Relaxed structures from a DFT study of these cases:
- the sublimation Zn4(OCH2tBu)4(Et)4(s) → Zn4(OCH2tBu)4(Et)4(g); molecular crystal, 2 formula units per primitive cell
- the sublimation 1/4 Zn4(OCH2tBu)4(Et)4(s) → ZnC7H16O(g); molecular crystal, 2 formula units per primitive cell
- gaseous Zn4(OCH2tBu)4(Et)4 in the saturated vapor over solid Zn4(OCH2tBu)4(Et)4; molecular crystal, 2 formula units per primitive cell
- gaseous ZnC7H16O in the saturated vapor over solid Zn4(OCH2tBu)4(Et)4; molecular crystal, 2 formula units per primitive cell
- gaseous ZnC7H16O, the monomer of Zn4(OCH2tBu)4(Et)4; 2 formula units per primitive cell

They can include metastable forms, forms that only their symmetry keeps from distorting, and reference structures, such as a clean host or a free molecule. Many lattices were held, and may come from another functional.

The crystal (ZnC7H16O), relaxed in rev-vdW-DF2 with the lattice free:
{"group": "P4_2/n", "origin": 2, "cell": {"a": 12.677, "c": 10.495}, "sites": [["C", "8g", 0.0419, 0.3355, 0.5033], ["C", "8g", 0.0448, 0.6835, 0.0976], ["C", "8g", 0.067, 0.7917, 0.1572], ["C", "8g", 0.0731, 0.3293, 0.9353], ["C", "8g", 0.0813, 0.5953, 0.1877], ["C", "8g", 0.0881, 0.3219, 0.3692], ["C", "8g", 0.1048, 0.6746, 0.9709], ["H", "8g", 0.0138, 0.4173, 0.516], ["H", "8g", 0.0171, 0.9288, 0.6433], ["H", "8g", 0.0272, 0.8011, 0.25], ["H", "8g", 0.0283, 0.3358, 0.2941], ["H", "8g", 0.0287, 0.7147, 0.4856], ["H", "8g", 0.0371, 0.5957, 0.2781], ["H", "8g", 0.0414, 0.8564, 0.0942], ["H", "8g", 0.0853, 0.6006, 0.9208], ["H", "8g", 0.0853, 0.7409, 0.907], ["H", "8g", 0.0865, 0.0882, 0.5424], ["H", "8g", 0.0901, 0.2837, 0.0228], ["H", "8g", 0.1046, 0.8343, 0.7109], ["H", "8g", 0.12, 0.242, 0.3536], ["H", "8g", 0.1222, 0.153, 0.1491], ["H", "8g", 0.1525, 0.8013, 0.1741], ["H", "8g", 0.1753, 0.8093, 0.4872], ["O", "8g", 0.1467, 0.2955, 0.8388], ["Zn", "8g", 0.138, 0.3017, 0.6445]]}

A free molecule (28 C, 64 H, 4 O and 4 Zn atoms), relaxed in rev-vdW-DF2:
100
pbc="F F F"
H 1.905 0.901 -3.785
H 1.163 2.331 -4.551
H 0.273 1.434 -3.302
H 0.807 4.467 -3.202
H 1.473 4.601 -1.552
H 0.019 3.616 -1.858
H 3.927 2.348 -3.285
H 3.772 3.796 -2.252
H 3.153 3.823 -3.92
H 1.501 -1.268 3.861
H 0.438 -2.503 4.587
H -0.185 -1.443 3.303
H -0.305 -4.521 3.213
H 0.389 -4.801 1.594
H -0.833 -3.528 1.84
H 3.188 -3.115 3.444
H 2.774 -4.501 2.398
H 2.09 -4.388 4.037
H -1.317 3.988 1.062
H -0.364 4.636 2.423
H 0.278 3.292 1.453
H -0.007 3.227 4.521
H -0.867 1.676 4.71
H 0.526 1.804 3.605
H -3.258 3.736 2.675
H -3.116 2.675 4.104
H -2.286 4.249 4.08
H -2.088 -3.621 -1.138
H -1.236 -4.464 -2.459
H -0.366 -3.283 -1.455
H -0.495 -3.173 -4.532
H -0.995 -1.475 -4.752
H 0.288 -1.891 -3.587
H -3.857 -2.969 -2.835
H -3.43 -1.969 -4.25
H -2.956 -3.684 -4.197
H 4.202 -0.301 1.735
H 4.966 1.173 2.355
H 4.248 1.156 0.734
H 4.242 -0.609 -1.546
H 4.701 -2.215 -2.139
H 3.933 -2.037 -0.551
H -4.043 2.086 -0.245
H -4.555 2.752 -1.806
H -3.986 1.076 -1.695
H -4.401 -1.176 0.057
H -5.112 -1.71 1.59
H -4.195 -0.195 1.512
H 3.015 1.24 -1.396
H 2.455 2.641 -0.445
H 2.617 -1.847 1.522
H 1.814 -3.101 0.54
H -2.694 1.758 1.493
H -2.145 0.727 2.84
H -2.938 -1.151 -1.618
H -2.123 -0.267 -2.936
H 2.739 2.35 2.428
H 2.678 0.887 3.4
H 2.281 -2.891 -2.316
H 2.575 -1.453 -3.282
H -2.198 2.623 -2.686
H -2.242 3.603 -1.227
H -2.822 -2.082 2.573
H -3.01 -3.037 1.11
C 1.274 1.786 -3.6
C 0.996 3.911 -2.269
C 3.268 3.192 -3.025
C 0.704 -1.999 3.644
C 0.039 -4.023 2.292
C 2.376 -3.801 3.151
C -0.643 3.713 1.89
C -0.361 2.333 3.983
C -2.569 3.383 3.46
C -1.335 -3.5 -1.934
C -0.674 -2.222 -4.006
C -3.075 -2.775 -3.586
C 4.11 0.797 1.767
C 3.92 -1.662 -1.587
C -3.808 2.097 -1.322
C -4.222 -1.232 1.143
C 1.897 2.698 -2.535
C 1.166 -3.028 2.603
C -1.32 2.727 2.851
C -1.743 -2.397 -2.919
C 2.158 1.919 -1.231
C 1.643 -2.329 1.316
C -1.811 1.477 2.096
C -1.989 -1.067 -2.181
C 2.767 1.248 2.36
C 2.539 -1.82 -2.241
C -2.372 2.57 -1.596
C -2.933 -1.998 1.477
O 1.059 1.122 -0.743
O 0.762 -1.318 0.784
O -0.856 0.861 1.208
O -0.966 -0.664 -1.249
Zn 1.173 0.672 1.359
Zn 1.062 -0.913 -1.309
Zn -0.957 1.445 -0.818
Zn -1.278 -1.204 0.769

A free molecule (28 C, 64 H, 4 O and 4 Zn atoms), relaxed in rev-vdW-DF2:
100
pbc="F F F"
H 1.857 0.911 -3.806
H 1.089 2.33 -4.568
H 0.223 1.425 -3.307
H 0.721 4.464 -3.216
H 1.409 4.611 -1.577
H -0.037 3.608 -1.859
H 3.066 3.847 -3.963
H 3.867 2.384 -3.333
H 3.706 3.832 -2.303
H 1.467 -1.216 3.89
H 0.418 -2.468 4.606
H -0.205 -1.427 3.307
H -0.265 -4.506 3.228
H 0.467 -4.783 1.625
H -0.786 -3.533 1.838
H 3.197 -3.031 3.512
H 2.828 -4.431 2.468
H 2.114 -4.322 4.094
H -1.337 3.988 1.034
H -0.395 4.644 2.4
H 0.257 3.298 1.439
H -0.047 3.241 4.504
H -0.91 1.692 4.695
H 0.49 1.812 3.599
H -3.288 3.74 2.637
H -3.154 2.685 4.07
H -2.325 4.26 4.044
H 0.333 -1.888 -3.578
H -0.409 -3.199 -4.516
H -0.966 -1.52 -4.742
H -2.855 -3.785 -4.175
H -3.776 -3.092 -2.815
H -3.381 -2.086 -4.236
H -1.986 -3.683 -1.118
H -1.112 -4.506 -2.438
H -0.275 -3.297 -1.44
H 4.207 -0.205 1.692
H 4.946 1.268 2.343
H 4.226 1.273 0.723
H 4.254 -0.571 -1.478
H 4.744 -2.157 -2.098
H 3.955 -2.023 -0.517
H -4.081 1.967 -0.287
H -4.599 2.652 -1.837
H -3.992 0.989 -1.756
H -4.38 -1.191 0.073
H -5.091 -1.764 1.592
H -4.188 -0.239 1.549
H 2.988 1.266 -1.433
H 2.427 2.664 -0.478
H 2.633 -1.781 1.575
H 1.875 -3.058 0.586
H -2.712 1.76 1.462
H -2.174 0.734 2.819
H -2.91 -1.244 -1.604
H -2.128 -0.339 -2.928
H 2.697 2.405 2.438
H 2.668 0.925 3.387
H 2.333 -2.866 -2.311
H 2.621 -1.41 -3.253
H -2.232 2.59 -2.704
H -2.312 3.547 -1.232
H -2.798 -2.129 2.576
H -2.977 -3.062 1.098
C 1.217 1.789 -3.616
C 0.93 3.914 -2.285
C 3.2 3.22 -3.068
C 0.689 -1.964 3.664
C 0.087 -4.007 2.311
C 2.404 -3.734 3.209
C -0.668 3.718 1.868
C -0.399 2.345 3.968
C -2.603 3.391 3.427
C -0.619 -2.251 -3.994
C -3.001 -2.878 -3.569
C -1.238 -3.543 -1.916
C 4.096 0.89 1.748
C 3.948 -1.627 -1.545
C -3.84 2.006 -1.361
C -4.204 -1.268 1.158
C 1.842 2.71 -2.56
C 1.188 -2.988 2.637
C -1.35 2.734 2.828
C -1.681 -2.456 -2.904
C 2.127 1.937 -1.259
C 1.673 -2.285 1.355
C -1.834 1.481 2.074
C -1.966 -1.132 -2.17
C 2.746 1.304 2.353
C 2.577 -1.792 -2.218
C -2.414 2.517 -1.616
C -2.909 -2.029 1.482
O 1.042 1.13 -0.755
O 0.78 -1.298 0.801
O -0.871 0.861 1.198
O -0.952 -0.694 -1.244
Zn 1.161 0.708 1.349
Zn 1.079 -0.914 -1.293
Zn -0.979 1.417 -0.839
Zn -1.261 -1.212 0.783

A free molecule (7 C, 16 H, 1 O and 1 Zn atoms), relaxed in rev-vdW-DF2:
25
pbc="F F F"
H -0.943 3.344 3.368
H -2.626 3.043 3.838
H -2.256 3.689 2.229
H 0.629 -0.367 -3.307
H -0.443 -1.73 -2.888
H -0.804 -0.083 -2.292
H -0.405 -2.704 -0.518
H 0.54 -1.892 0.756
H -0.917 -1.113 0.065
H 2.669 -1.542 -2.35
H 2.625 -2.21 -0.697
H 1.65 -2.957 -1.987
H 2.105 0.666 -1.513
H 2.077 0.029 0.152
H -2.81 1.195 2.118
H -1.506 0.852 3.255
O 0.486 1.267 -0.431
Zn -0.599 1.311 0.99
C -1.914 2.98 2.999
C 0.004 -0.797 -2.507
C -0.03 -1.726 -0.174
C 2.013 -1.996 -1.589
C 1.437 0.26 -0.727
C -1.822 1.546 2.458
C 0.84 -1.067 -1.25

A free molecule (7 C, 16 H, 1 O and 1 Zn atoms), relaxed in rev-vdW-DF2:
25
pbc="F F F"
H -3.291 1.212 -1.012
H -3.584 2.385 -2.31
H -2.145 2.535 -1.284
H 1.002 -2.722 1.629
H -0.064 -1.668 2.595
H -0.503 -2.098 0.917
H -0.15 0.852 2.11
H 0.666 1.497 0.663
H -0.762 0.427 0.507
H 1.997 -0.155 3.001
H 3.002 -1.189 1.956
H 2.859 0.555 1.613
H 2.32 -1.736 -0.309
H 2.203 0.003 -0.685
H -1.556 1.546 -3.571
H -2.693 0.226 -3.293
O 0.623 -1.224 -1.313
Zn -0.618 -0.115 -1.971
C -2.797 1.809 -1.794
C 0.335 -1.846 1.584
C 0.164 0.608 1.082
C 2.306 -0.334 1.959
C 1.615 -0.883 -0.361
C -2.016 0.93 -2.781
C 1.089 -0.615 1.068
